Relaxed point defects in Hf3GeO8 (I-42m)

Each is one defect in a periodic cell, named by the atoms that it adds and removes. Nearby atoms may have rearranged, and its site needn't be the most stable one. Unless it was free, the lattice is the bulk crystal's, which may come from another functional.

One interstitial H atom (Ge5HHf15O40, charge -3), loosely relaxed in r2SCAN:
61
Lattice="7.4762 2.4921 -5.2207 -2.4921 7.4762 -5.2207 7.4762 2.4921 5.2207" pbc="T T T"
O 4.067 9.003 -8.691
Hf 4.976 7.387 -7.894
Hf 7.42 10.033 -7.876
O 6.488 8.434 -6.954
O 1.464 8.481 -6.876
O 6.015 6.057 -6.248
O 8.94 8.852 -6.199
O 3.912 8.846 -6.108
Hf 7.442 7.485 -5.297
Ge 4.964 5.014 -5.213
Hf 2.478 7.472 -5.204
Ge 5.035 9.93 -5.246
Ge 9.93 9.923 -5.107
O 5.96 3.791 -4.364
O 3.693 5.973 -4.378
O 11.276 8.956 -4.391
O 9.098 11.329 -4.357
O -1.114 6.073 -4.315
O 8.684 6.367 -4.177
O 6.109 8.843 -4.247
O 6.124 6.285 -3.814
O 8.776 8.938 -3.752
O 8.45 3.604 -3.578
O 1.389 6.367 -3.562
O 11.4 6.491 -3.588
O 3.549 8.455 -3.554
O 3.439 3.499 -3.538
Hf 7.483 5.238 -2.7
Hf 4.989 2.55 -2.615
Hf 2.493 5 -2.606
Hf 4.99 7.489 -2.605
H 7.635 7.454 -2.597
Hf 9.765 7.471 -2.628
Hf 7.421 9.898 -2.506
O 10.891 8.987 -1.771
O 1.002 3.936 -1.663
O 6.192 4.005 -1.736
O 10.963 3.973 -1.652
O 4.045 5.967 -1.746
O 9.061 5.853 -1.631
O 5.915 8.903 -1.609
O 1.222 1.228 -1.093
O 3.876 3.629 -1.061
O 6.437 6.38 -0.956
O 11.36 6.417 -0.955
O 8.743 3.409 -0.888
O 3.549 8.491 -0.925
O 8.556 8.554 -0.904
Hf 5.05 4.958 -0.07
Ge 2.501 2.493 -0.036
Hf 10.043 4.971 0.01
Hf 14.852 4.953 -0.037
Ge 7.479 7.459 0.062
O 6.47 3.571 0.893
O 8.559 6.324 0.917
O 3.698 1.24 1.066
O 9.067 3.93 1.644
O 6.075 5.943 1.642
Hf 4.885 2.465 2.553
Hf 7.533 4.865 2.608
O 6.381 3.438 3.482

One interstitial H atom (Ge5HHf15O40, charge -2, atomic moments summing to 0.9 μB), loosely relaxed in r2SCAN:
61
Lattice="7.4762 2.4921 -5.2207 -2.4921 7.4762 -5.2207 7.4762 2.4921 5.2207" pbc="T T T"
O 4.057 8.999 -8.703
Hf 4.957 7.39 -7.882
Hf 7.404 10.028 -7.848
O 6.49 8.421 -6.939
O 1.488 8.477 -6.905
O 6.033 6.035 -6.252
O 8.933 8.854 -6.221
O 3.91 8.852 -6.118
Hf 7.459 7.498 -5.285
Ge 4.985 5.022 -5.184
Hf 2.465 7.481 -5.233
Ge 5.015 9.936 -5.229
Hf 12.401 12.437 -5.227
Ge 9.936 9.918 -5.147
O 3.692 5.985 -4.386
O 11.241 8.954 -4.378
O 5.992 3.8 -4.34
O -1.107 6.078 -4.316
O 8.757 6.221 -4.264
O 9.045 11.244 -4.332
O 6.092 8.85 -4.247
O 6.131 6.315 -3.8
O 8.697 8.828 -3.779
O 8.446 3.587 -3.556
O 1.408 6.472 -3.584
O 11.4 6.513 -3.566
O 3.457 3.5 -3.523
O 3.487 8.456 -3.549
Hf 2.458 5.029 -2.659
Hf 7.477 5.237 -2.676
Hf 5.005 2.552 -2.616
H 7.788 7.2 -2.605
Hf 9.753 7.448 -2.613
Hf 4.943 7.505 -2.594
Hf 7.446 9.964 -2.568
O 10.878 8.979 -1.763
O 1.002 3.96 -1.675
O 6.121 4.024 -1.71
O 10.991 3.959 -1.668
O 4.028 5.934 -1.749
O 5.962 8.939 -1.657
O 9.106 5.806 -1.621
O 1.337 1.299 -0.996
O 3.779 3.56 -0.977
O 6.418 6.391 -0.966
O 8.541 8.552 -0.954
O 8.72 3.42 -0.872
O 11.419 6.386 -0.936
O 3.588 8.488 -0.919
Hf 5.016 4.959 -0.052
Ge 2.498 2.496 -0.033
Hf 10.054 4.975 0.014
Ge 7.466 7.475 0.023
O 6.426 3.559 0.909
O 8.583 6.4 0.912
O 3.628 1.36 0.971
O 6.057 5.952 1.622
O 9.025 3.982 1.666
Hf 4.908 2.512 2.579
Hf 7.492 4.926 2.617
O 6.467 3.427 3.499

One interstitial H atom (Ge12HHf36O96, charge +1), relaxed in r2SCAN:
145
Lattice="7.4762 7.4762 5.2207 7.4762 -7.4762 -5.2207 -4.9841 4.9841 -10.4413" pbc="T T T"
O 3.359 -1.634 -13.838
H 2.697 -2.295 -13.475
Hf 2.452 0.126 -12.995
O 4.001 -3.997 -12.123
O 0.991 -0.986 -12.122
O -0.972 0.978 -12.107
O 4.016 0.998 -12.088
O 1.459 1.386 -11.38
O 6.405 1.415 -11.37
O -1.407 3.558 -11.383
O 3.584 3.574 -11.372
O 8.554 3.567 -11.366
O 3.586 -1.4 -11.322
Ge 2.495 -2.495 -10.423
Hf 4.984 -0.007 -10.42
Ge 2.518 2.491 -10.428
Ge 7.473 2.485 -10.424
Hf 0.001 4.969 -10.446
O 6.401 -1.404 -9.491
O 3.59 1.41 -9.489
O 8.591 1.445 -9.492
O -3.57 3.577 -9.535
O 1.428 3.568 -9.51
O 6.434 3.603 -9.491
O -1.513 6.316 -9.473
O 5.968 -3.998 -8.786
O 1.006 0.972 -8.785
O 5.989 1 -8.771
O -0.947 3.953 -8.775
O 4.009 3.996 -8.764
O 0.955 5.966 -8.767
O 5.965 5.984 -8.773
O 4.012 -0.984 -8.745
O 9.047 4.059 -8.717
Hf 4.98 -2.506 -7.821
Hf 2.499 -0.018 -7.818
Hf 7.471 -0.008 -7.818
Hf 0.034 2.446 -7.826
Hf 4.977 2.482 -7.815
Hf 9.977 2.453 -7.822
Hf -2.356 4.939 -7.776
Hf 2.488 4.983 -7.835
Hf 7.443 4.985 -7.816
Hf 0.016 7.492 -7.814
Hf 4.982 7.484 -7.825
O 6.487 -1.515 -6.88
O -1.51 1.513 -6.894
O 3.473 1.498 -6.875
O 8.461 1.498 -6.881
O 1.503 3.478 -6.884
O 6.486 3.471 -6.879
O -1.486 6.502 -6.868
O 3.481 6.484 -6.891
O 1.512 8.466 -6.878
O 6.054 -3.906 -6.163
O 1.069 1.083 -6.157
O 6.059 1.079 -6.152
O 11.033 1.083 -6.159
O -1.102 3.946 -6.162
O 6.076 6.045 -6.154
O 3.915 8.875 -6.163
O 3.894 -1.086 -6.145
O 8.878 -1.094 -6.149
O 3.898 3.895 -6.148
O 8.884 3.903 -6.135
O 1.092 6.069 -6.147
Hf 7.46 -2.499 -5.223
Ge 4.976 0.002 -5.217
Ge 9.958 -0.007 -5.222
Hf 2.491 2.493 -5.213
Hf 7.475 2.489 -5.213
Hf 12.448 2.488 -5.22
Ge 0.006 5 -5.209
Ge 4.983 4.972 -5.216
Hf 2.508 7.472 -5.218
Hf 7.477 7.456 -5.215
Ge 4.989 9.955 -5.217
O 6.08 -6.062 -4.315
O 8.811 -4.012 -4.252
O 6.062 -1.074 -4.284
O 11.043 -1.083 -4.281
O 3.895 1.078 -4.274
O 8.873 1.061 -4.281
O 1.069 3.9 -4.28
O 6.061 3.892 -4.277
O 11.049 3.893 -4.277
O 3.906 6.059 -4.286
O 8.883 6.057 -4.274
O 6.076 8.868 -4.293
O 6.451 -3.446 -3.551
O 3.457 -1.499 -3.559
O 11.46 1.503 -3.565
O 6.492 6.479 -3.552
O 3.497 8.453 -3.553
O 8.463 -1.543 -3.55
O 1.497 1.509 -3.541
O 6.488 1.5 -3.542
O 3.471 3.474 -3.539
O 8.457 3.466 -3.544
O 1.508 6.496 -3.547
Hf 4.941 -2.467 -2.607
Hf 9.985 -2.482 -2.591
Hf 2.487 0.007 -2.615
Hf 7.478 -0.016 -2.618
Hf 12.44 0 -2.635
Hf -0.012 2.503 -2.617
Hf 4.983 2.482 -2.606
Hf 9.961 2.486 -2.604
Hf 2.485 4.983 -2.605
Hf 7.471 4.969 -2.606
Hf 4.995 7.462 -2.605
O 5.968 -0.992 -1.665
O 10.961 -0.986 -1.657
O 8.974 0.978 -1.666
O 13.953 0.976 -1.706
O 0.992 3.981 -1.651
O 5.957 3.992 -1.661
O 10.942 3.995 -1.668
O 3.989 5.964 -1.663
O 8.971 5.964 -1.666
O 3.978 0.99 -1.648
O 1.38 1.377 -0.898
O 6.378 1.404 -0.928
O 11.37 1.414 -0.94
O 3.558 3.561 -0.908
O 8.543 3.568 -0.933
O 6.377 6.393 -0.938
Hf 9.967 0.008 0.005
Ge 2.477 2.473 0.003
Ge 7.466 2.483 -0.001
Ge 12.451 2.49 0.003
Hf 4.974 4.976 0.001
Hf 9.957 4.979 -0.007
Ge 7.464 7.471 -0.007
O 8.54 1.398 0.936
O 6.389 3.566 0.943
O 11.369 3.577 0.932
O 8.541 6.388 0.923
O 6.378 8.555 0.918
O 3.974 3.973 1.664
O 8.978 3.989 1.659
O 5.954 5.957 1.67
Hf 7.474 4.969 2.585
O 8.455 6.476 3.518
Hf 7.439 7.438 5.12

One interstitial H atom (Ge12HHf36O96, charge -1), relaxed in r2SCAN:
145
Lattice="7.4762 7.4762 5.2207 7.4762 -7.4762 -5.2207 -4.9841 4.9841 -10.4413" pbc="T T T"
O 3.535 -1.59 -13.913
Hf 2.517 -0.017 -13.201
O 3.972 0.954 -12.152
O 1.031 -0.963 -12.147
O 1.372 1.45 -11.384
O 6.375 1.428 -11.374
O -1.411 3.584 -11.366
O 3.57 3.562 -11.383
O 3.632 -1.451 -11.34
Hf 0.023 0.008 -10.467
Hf 4.976 -0.007 -10.457
Ge 7.475 2.521 -10.457
Ge 2.508 -2.5 -10.438
Ge -2.501 2.514 -10.42
Ge 2.482 2.49 -10.449
O 1.421 -1.412 -9.517
O 6.397 -1.404 -9.507
O -1.404 1.413 -9.517
O 3.564 1.394 -9.533
O 8.546 1.422 -9.524
O -3.566 3.573 -9.466
O 1.406 3.574 -9.511
O 6.362 3.565 -9.514
O 8.211 6.173 -9.5
O 5.977 -3.992 -8.774
O 4.007 -0.985 -8.757
O 0.998 0.984 -8.781
O 5.961 0.977 -8.773
O -0.962 4 -8.767
O 3.962 3.972 -8.786
O 8.979 4.003 -8.757
O 0.998 5.97 -8.767
O 5.836 5.919 -8.714
Hf 4.979 -2.5 -7.816
Hf 2.505 0.003 -7.835
Hf 7.472 0.005 -7.835
Hf 0.019 2.486 -7.838
Hf 4.996 2.499 -7.849
Hf 9.97 2.52 -7.848
Hf -2.45 4.938 -7.772
Hf 2.502 4.995 -7.828
Hf 7.455 5.015 -7.839
Hf 0.014 7.485 -7.839
Hf 4.965 7.5 -7.84
O 6.467 -6.429 -6.881
O 1.504 -1.489 -6.889
O 6.507 -1.518 -6.893
O -1.496 1.513 -6.897
O 3.483 1.518 -6.903
O 8.473 1.503 -6.9
O 1.51 3.487 -6.89
O 6.488 3.463 -6.894
O 11.479 3.452 -6.857
O -1.479 6.495 -6.887
O 3.478 6.505 -6.881
O 1.509 8.482 -6.886
O 6.483 8.458 -6.898
O 5.971 -3.858 -6.159
O 8.895 -1.098 -6.158
O 1.086 1.096 -6.161
O 6.078 1.069 -6.161
O 3.905 3.92 -6.157
O 3.904 -1.078 -6.147
O 11.068 1.063 -6.148
O -1.077 3.907 -6.145
O 8.889 3.904 -6.145
O 1.092 6.075 -6.148
O 6.107 6.059 -6.144
O 3.9 8.911 -6.149
Hf 7.468 -7.282 -5.171
Hf 2.482 -2.483 -5.212
Hf 7.473 -2.52 -5.224
Ge 0.01 0.011 -5.224
Ge 4.989 0.003 -5.219
Ge 9.973 -0.011 -5.227
Hf 2.501 2.501 -5.227
Hf 7.484 2.494 -5.234
Hf 12.457 2.477 -5.209
Ge 0.005 4.998 -5.219
Ge 4.996 4.994 -5.225
Hf 2.492 7.495 -5.22
H 7.464 -5.301 -4.836
O 9.045 -3.794 -4.284
O 1.093 -1.062 -4.288
O 6.068 -1.079 -4.289
O 11.057 -1.084 -4.29
O -1.068 1.093 -4.288
O 3.904 1.094 -4.304
O 8.895 1.078 -4.298
O 1.086 3.916 -4.284
O 6.067 3.903 -4.292
O 11.051 3.888 -4.27
O 3.914 6.075 -4.292
O 6.461 -3.476 -3.589
O 8.448 -1.509 -3.554
O 1.506 1.518 -3.565
O 6.495 1.51 -3.567
O 3.479 3.486 -3.554
O 8.46 3.474 -3.55
O 6.504 6.502 -3.554
O 3.474 8.463 -3.55
O 3.482 -1.509 -3.539
O 11.485 1.503 -3.543
O 1.512 6.497 -3.548
Hf 4.985 -2.487 -2.595
Hf 9.965 -2.511 -2.621
Hf 2.493 0.019 -2.592
Hf 7.468 -0.004 -2.628
Hf 12.46 -0.015 -2.595
Hf 0.001 2.498 -2.629
Hf 5.001 2.507 -2.618
Hf 9.969 2.48 -2.604
Hf 2.495 4.99 -2.607
Hf 7.49 4.993 -2.621
Hf 4.991 7.485 -2.619
O 5.973 -0.979 -1.671
O 10.934 -0.97 -1.68
O 0.967 -0.941 -1.658
O 4.055 0.973 -1.702
O 8.947 0.986 -1.676
O 0.99 3.97 -1.654
O 5.991 4.013 -1.678
O 10.919 4.021 -1.678
O 4.007 5.973 -1.682
O 13.512 -1.364 -0.954
O 1.58 1.35 -0.976
O 11.289 1.449 -0.954
O 3.619 3.583 -0.955
O 6.386 1.428 -0.941
O 8.557 3.583 -0.931
O 6.399 6.41 -0.933
Hf 4.994 0.011 -0.002
Hf 9.939 -0.001 -0.001
Ge 2.543 2.51 -0.016
Ge 7.466 2.506 -0.008
Ge 12.407 2.484 -0.014
Hf 5.003 4.997 -0.001
O 8.527 1.414 0.928
O 3.63 1.451 0.932
O 11.323 3.547 0.938
O 6.385 3.579 0.924
O 4.052 4.034 1.69
O 8.955 4.02 1.673
O 5.99 5.995 1.66
Hf 7.479 5.029 2.643

One interstitial H atom (Ge12HHf36O96, atomic moments summing to 0.9 μB), relaxed in r2SCAN:
145
Lattice="7.4762 7.4762 5.2207 7.4762 -7.4762 -5.2207 -4.9841 4.9841 -10.4413" pbc="T T T"
O 3.369 -1.618 -13.845
H 2.709 -2.278 -13.482
Hf 2.464 0.16 -13.014
O 4.019 -3.993 -12.128
O 1.007 -0.98 -12.131
O -0.968 0.982 -12.113
O 4.025 1.001 -12.063
O 1.467 1.394 -11.377
O 6.407 1.414 -11.385
O -1.416 3.564 -11.37
O 3.577 3.576 -11.368
O 8.54 3.555 -11.387
O 3.617 -1.409 -11.32
Hf 0.018 -0.016 -10.451
Hf 4.985 -4.981 -10.44
Ge 2.517 -2.498 -10.431
Hf 5.001 -0.008 -10.411
Ge 2.524 2.492 -10.418
Ge 7.474 2.475 -10.431
Hf -0.008 4.977 -10.411
O 3.593 -3.58 -9.499
O 1.433 -1.415 -9.507
O 6.422 -1.409 -9.477
O 3.599 1.409 -9.481
O 8.595 1.435 -9.503
O 1.436 3.566 -9.494
O 6.429 3.593 -9.504
O -1.462 6.233 -9.406
O 5.983 -4.006 -8.769
O 1.02 0.966 -8.786
O 6.009 0.998 -8.766
O -0.941 3.905 -8.762
O 4.017 3.993 -8.77
O 0.989 5.966 -8.758
O 5.967 5.979 -8.78
O 4.031 -0.985 -8.742
O 9.05 4.059 -8.718
Hf 5.004 -2.508 -7.816
Hf 2.523 -0.013 -7.82
Hf 7.497 -0.022 -7.813
Hf 0.06 2.439 -7.817
Hf 4.998 2.488 -7.819
Hf 9.992 2.465 -7.82
Hf -2.334 4.956 -7.781
Hf 2.505 4.981 -7.83
Hf 7.456 5 -7.828
Hf -0.002 7.486 -7.842
Hf 4.987 7.489 -7.838
O 3.484 -3.472 -6.892
O 1.52 -1.508 -6.893
O 6.495 -1.511 -6.87
O -1.494 1.518 -6.894
O 3.493 1.501 -6.874
O 8.468 1.502 -6.886
O 1.522 3.474 -6.873
O 6.507 3.475 -6.889
O 3.496 6.482 -6.898
O 1.508 8.443 -6.895
O -1.466 6.505 -6.839
O 6.061 -3.905 -6.153
O 1.088 1.081 -6.161
O 11.035 1.116 -6.158
O -1.083 3.945 -6.151
O 3.921 3.899 -6.166
O 6.095 6.049 -6.171
O 3.921 8.856 -6.164
O 3.904 -1.076 -6.136
O 8.88 -1.085 -6.14
O 6.069 1.088 -6.145
O 8.902 3.902 -6.138
O 1.114 6.05 -6.136
Hf 7.465 -2.496 -5.191
Ge 4.981 0.016 -5.21
Ge 9.967 0.01 -5.23
Hf 2.506 2.494 -5.214
Hf 7.485 2.493 -5.21
Ge 0.025 4.992 -5.193
Ge 5 4.98 -5.231
Hf 2.51 7.463 -5.221
Ge 4.981 9.948 -5.215
O 6.061 -1.054 -4.268
O 11.05 -1.076 -4.3
O 3.901 1.086 -4.265
O 8.885 1.082 -4.286
O 1.082 3.892 -4.264
O 6.082 3.91 -4.291
O 3.93 6.07 -4.301
O 6.075 8.854 -4.304
O 3.898 11.046 -4.317
O 8.723 -3.949 -4.184
O 11.466 1.504 -3.568
O 3.49 3.488 -3.589
O 8.481 3.476 -3.553
O 6.517 6.487 -3.573
O 3.503 8.464 -3.563
O 6.394 -3.433 -3.544
O 3.443 -1.49 -3.547
O 8.458 -1.499 -3.541
O 1.508 1.513 -3.549
O 6.491 1.527 -3.531
O 1.535 6.491 -3.533
Hf 12.426 -0.019 -2.653
Hf 9.967 -2.494 -2.618
Hf 4.924 -2.441 -2.591
Hf 2.466 0.018 -2.585
Hf 7.456 0.007 -2.605
Hf 0.006 2.485 -2.589
Hf 4.969 2.517 -2.586
Hf 9.973 2.488 -2.6
Hf 2.524 4.966 -2.586
Hf 7.505 4.986 -2.631
Hf 5.02 7.487 -2.639
O 5.959 -0.982 -1.65
O 10.942 -0.988 -1.677
O 8.968 0.986 -1.669
O 13.908 0.973 -1.715
O 6.038 3.997 -1.678
O 4 6.04 -1.682
O 3.971 1.009 -1.632
O 1.014 3.977 -1.632
O 3.675 3.67 -1.04
O 6.402 6.407 -0.963
O 1.31 1.31 -0.945
O 6.378 1.406 -0.918
O 11.35 1.422 -0.942
O 8.58 3.562 -0.933
Hf 4.992 4.994 -0.055
Hf 9.964 0.004 -0.006
Ge 2.487 2.489 -0.015
Ge 7.479 2.489 -0.011
Ge 12.443 2.492 -0.002
Hf 9.965 4.985 -0.005
Ge 7.474 7.477 -0.011
O 8.552 1.403 0.929
O 13.54 1.408 0.9
O 6.393 3.573 0.924
O 11.348 3.57 0.924
O 8.544 6.39 0.917
O 6.391 8.558 0.911
O 3.963 3.968 1.626
O 8.974 3.99 1.654
O 5.958 5.959 1.65
Hf 7.455 4.95 2.57
O 8.446 6.43 3.511
Hf 7.429 7.432 5.097

Sc in place of one Hf atom (Ge5Hf14O40Sc, charge +1), loosely relaxed in r2SCAN:
60
Lattice="7.4762 2.4921 -5.2207 -2.4921 7.4762 -5.2207 7.4762 2.4921 5.2207" pbc="T T T"
O 4.029 8.95 -8.87
Hf 4.971 7.464 -7.844
Hf 7.67 9.815 -7.768
O 6.541 8.358 -6.918
O 1.488 8.511 -6.898
O 3.901 8.878 -6.263
O 6.098 5.995 -6.223
O 8.876 8.894 -6.204
Hf 2.474 7.448 -5.295
Ge 5.063 4.963 -5.196
Hf 7.474 7.418 -5.238
Ge 9.956 9.959 -5.232
Ge 4.846 9.868 -5.136
O 6.194 3.863 -4.313
O 3.95 6.084 -4.346
O -0.991 6.275 -4.301
O 6.107 8.924 -4.341
O 11.048 8.889 -4.33
O 8.891 11.029 -4.291
O 8.863 6.008 -4.233
O 6.407 6.542 -3.657
O 3.525 8.591 -3.711
O 3.57 3.486 -3.593
O 1.637 6.455 -3.594
O 8.468 8.449 -3.592
Hf 4.934 7.478 -2.694
Hf 7.493 9.969 -2.657
Hf 5.077 2.502 -2.625
Hf 2.541 4.9 -2.613
Hf 9.933 7.443 -2.622
Sc 7.351 5.219 -2.508
O 8.374 3.397 -2.428
O 5.942 8.982 -1.763
O 1.027 3.948 -1.656
O 5.896 4.038 -1.654
O 3.992 5.98 -1.714
O 10.934 8.974 -1.712
O 10.951 3.981 -1.637
O 9.015 6.003 -1.577
O 3.534 8.524 -1.029
O 8.529 8.594 -0.974
O 8.53 3.475 -0.943
O 3.529 3.582 -0.926
O 11.462 6.368 -0.929
O 6.367 6.494 -0.945
O 1.348 1.365 -0.845
Hf 4.903 9.875 -0.161
Ge 2.465 2.481 -0.001
Hf 4.97 5.008 -0.037
Hf 10.026 5.047 0.002
Ge 7.477 7.531 0.019
O 6.41 3.659 0.896
O 3.47 1.348 0.98
O 8.573 6.446 0.956
O 8.992 4.027 1.632
O 6.003 6.051 1.601
O 3.991 4.009 1.651
Hf 4.918 2.507 2.593
Hf 7.45 5.001 2.577
O 6.483 3.441 3.463

Sc in place of one Hf atom (Ge12Hf35O96Sc, charge -1), loosely relaxed in r2SCAN:
144
Lattice="7.4762 7.4762 5.2207 7.4762 -7.4762 -5.2207 -4.9841 4.9841 -10.4413" pbc="T T T"
Hf 2.493 -2.48 -15.644
O 3.492 -1.508 -14.029
Sc 2.49 0 -13.051
O 3.999 1.001 -12.073
O 3.637 -1.467 -11.361
O 6.41 1.396 -11.374
O 1.345 1.468 -11.362
O -1.421 3.587 -11.362
O 3.555 3.589 -11.368
O 8.556 3.568 -11.374
Hf 0.012 -0.001 -10.457
Hf 4.97 0.003 -10.458
Ge 2.5 -2.494 -10.444
Ge 2.481 2.493 -10.443
Ge 7.476 2.487 -10.441
Hf -0.008 4.987 -10.436
O 1.429 -1.409 -9.501
O 6.398 -1.412 -9.506
O 3.553 1.407 -9.503
O 8.558 1.403 -9.509
O 1.408 3.585 -9.502
O 6.382 3.563 -9.518
O 5.973 -4 -8.772
O 4.005 -0.983 -8.765
O 0.979 0.985 -8.764
O 5.965 0.984 -8.772
O -0.998 4.012 -8.763
O 3.998 4 -8.767
O 8.981 3.987 -8.761
O 0.988 5.975 -8.77
O 5.955 5.961 -8.767
Hf 4.988 -2.495 -7.833
Hf 2.495 0.006 -7.835
Hf 7.472 -0.006 -7.833
Hf -0.009 2.502 -7.837
Hf 4.995 2.498 -7.832
Hf 9.971 2.486 -7.828
Hf -2.53 5.004 -7.829
Hf 2.487 4.979 -7.833
Hf 7.497 5.018 -7.832
Hf 0 7.479 -7.832
Hf 4.98 7.474 -7.834
O 3.476 -3.469 -6.893
O 1.509 -1.5 -6.884
O 6.487 -1.509 -6.885
O -1.502 1.501 -6.891
O 3.483 1.51 -6.889
O 8.458 1.501 -6.894
O 1.505 3.474 -6.89
O 6.499 3.491 -6.895
O 11.483 3.461 -6.895
O -1.498 6.487 -6.897
O 3.471 6.489 -6.894
O 8.459 6.475 -6.851
O 1.512 8.457 -6.893
O 6.479 8.463 -6.899
O 6.064 -3.92 -6.158
O 8.888 -1.083 -6.153
O 6.066 1.089 -6.154
O 11.051 1.079 -6.154
O 3.9 3.904 -6.153
O 6.048 6.078 -6.155
O 3.902 -1.077 -6.146
O 1.088 1.082 -6.149
O -1.075 3.889 -6.145
O 8.9 3.888 -6.146
O 1.084 6.06 -6.149
O 3.897 8.887 -6.15
Hf 2.499 -2.492 -5.214
Hf 7.473 -2.505 -5.203
Ge 0.005 0 -5.218
Ge 4.987 0.006 -5.219
Ge 9.967 -0.001 -5.221
Hf 2.493 2.492 -5.219
Hf 7.48 2.498 -5.225
Ge -0.001 4.98 -5.219
Ge 4.983 4.986 -5.222
Hf 2.491 7.474 -5.22
Ge 4.981 9.968 -5.218
O 8.941 -3.837 -4.298
O 1.087 -1.081 -4.285
O 6.077 -1.062 -4.287
O 11.061 -1.076 -4.297
O -1.076 1.085 -4.29
O 3.905 1.085 -4.287
O 8.891 1.089 -4.291
O 1.085 3.9 -4.288
O 6.065 3.904 -4.292
O 11.046 3.889 -4.281
O 3.9 6.064 -4.289
O 6.061 8.887 -4.286
O 3.887 11.032 -4.285
O 6.473 -3.473 -3.588
O 6.496 6.489 -3.553
O 3.49 -1.514 -3.543
O 8.463 -1.494 -3.542
O 1.51 1.502 -3.55
O 6.492 1.517 -3.55
O 11.481 1.5 -3.549
O 3.478 3.479 -3.549
O 8.46 3.477 -3.544
O 1.507 6.487 -3.548
O 3.475 8.451 -3.548
Hf 5.019 -2.511 -2.606
Hf 9.946 -2.528 -2.61
Hf 2.5 -0.007 -2.606
Hf 7.473 0.005 -2.608
Hf 12.451 -0.011 -2.603
Hf 0.001 2.486 -2.605
Hf 4.984 2.499 -2.605
Hf 9.977 2.493 -2.612
Hf 2.491 4.983 -2.605
Hf 7.485 4.989 -2.611
Hf 4.99 7.475 -2.616
O 0.987 -0.979 -1.666
O 5.959 -0.967 -1.673
O 10.94 -0.997 -1.677
O 3.998 0.989 -1.672
O 8.977 0.994 -1.671
O 13.966 0.977 -1.674
O 0.98 4.002 -1.674
O 5.977 4.006 -1.672
O 4.004 5.969 -1.675
O 1.404 1.431 -0.935
O 6.388 1.422 -0.931
O 11.366 1.413 -0.939
O 3.584 3.573 -0.937
O 8.56 3.58 -0.929
O 6.398 6.396 -0.93
Hf 9.967 -0.005 -0.005
Ge 2.491 2.502 0.005
Ge 7.477 2.496 0
Ge 12.458 2.483 0.004
Hf 4.983 4.986 0.001
Hf 4.984 9.967 0
O 13.486 1.348 0.923
O 3.586 1.427 0.929
O 8.555 1.41 0.931
O 6.398 3.581 0.93
O 11.363 3.559 0.928
O 4.014 4.009 1.677
O 8.979 4.003 1.674
O 5.977 5.974 1.67
Hf 7.477 4.989 2.621
